Relaxed structures: Fm-3m Ag(100) on Pa-3 PdSb2(100)

5 cells of Ag(100) on 1 of PdSb2(100), with [031] along [010]; the film is strained by +0.6% and +0.6% in the plane and −0.9% along its normal. The learned potential PET-MAD placed the film on the substrate, for up to three pairs of terminations. DFT then relaxed up to 6 Å on each side of the interface, with the rest of the substrate held and the rest of the film rigid, and the same atoms of each slab alone.

The interface (Ag30Pd8Sb16), relaxed in r2SCAN+rVV10:
54
Lattice="6.4948 0 0 0 6.4948 0 0 0 38.4" pbc="T T F"
Sb 5.55 1.539 7.615
Sb 4.185 4.782 7.612
Pd 3.288 0.562 8.577
Pd 6.447 3.813 8.584
Sb 2.402 2.986 8.984
Sb 0.84 6.236 8.984
Sb 5.604 2.385 10.689
Sb 4.138 5.631 10.684
Pd 0.025 0.019 11.53
Pd 3.223 3.265 11.528
Sb 2.426 0.821 12.324
Sb 0.821 4.068 12.324
Sb 4.069 4.05 13.945
Sb 5.686 0.792 13.964
Pd 3.26 6.464 14.748
Pd 6.481 3.217 14.753
Sb 2.409 2.373 15.484
Sb 0.825 5.626 15.565
Sb 5.65 2.438 17.218
Sb 4.071 5.713 17.229
Pd 3.26 3.317 17.863
Pd 6.451 0.058 18.012
Sb 2.348 0.994 18.628
Sb 0.879 4.158 18.676
Ag 0.024 2.003 20.607
Ag 5.246 4.633 20.573
Ag 2.764 3.285 20.693
Ag 4.06 0.68 20.753
Ag 1.35 5.958 20.808
Ag 5.926 0.069 22.741
Ag 2.035 1.377 22.736
Ag 4.664 2.678 22.705
Ag 0.736 3.937 22.691
Ag 3.354 5.228 22.701
Ag 3.988 0.708 24.736
Ag 0.091 2.012 24.743
Ag 2.698 3.306 24.729
Ag 5.292 4.609 24.739
Ag 1.398 5.896 24.715
Ag 5.941 0.059 26.747
Ag 2.044 1.358 26.747
Ag 4.642 2.657 26.747
Ag 0.745 3.956 26.747
Ag 3.343 5.255 26.747
Ag 3.989 0.707 28.779
Ag 0.092 2.005 28.779
Ag 2.69 3.304 28.779
Ag 5.287 4.603 28.779
Ag 1.391 5.902 28.779
Ag 5.936 0.058 30.767
Ag 2.039 1.357 30.767
Ag 4.637 2.656 30.767
Ag 0.74 3.955 30.767
Ag 3.338 5.254 30.767

The strained slab of Fm-3m Ag(100) alone (Ag30), relaxed in r2SCAN+rVV10:
30
Lattice="6.4948 0 0 0 6.4948 0 0 0 24" pbc="T T F"
Ag 3.985 0.704 6.969
Ag 0.088 2.003 6.969
Ag 2.686 3.302 6.969
Ag 5.284 4.601 6.969
Ag 1.387 5.9 6.969
Ag 5.935 0.054 8.958
Ag 2.038 1.353 8.958
Ag 4.636 2.652 8.958
Ag 0.739 3.951 8.958
Ag 3.337 5.25 8.958
Ag 3.988 0.703 10.989
Ag 0.091 2.002 10.989
Ag 2.689 3.301 10.989
Ag 5.287 4.6 10.989
Ag 1.39 5.899 10.989
Ag 5.939 0.054 13.011
Ag 2.042 1.353 13.011
Ag 4.64 2.651 13.011
Ag 0.743 3.95 13.011
Ag 3.341 5.249 13.011
Ag 3.986 0.701 15.042
Ag 0.089 2 15.042
Ag 2.687 3.299 15.042
Ag 5.285 4.598 15.042
Ag 1.388 5.897 15.042
Ag 5.933 0.053 17.031
Ag 2.037 1.352 17.031
Ag 4.634 2.651 17.031
Ag 0.738 3.95 17.031
Ag 3.335 5.249 17.031
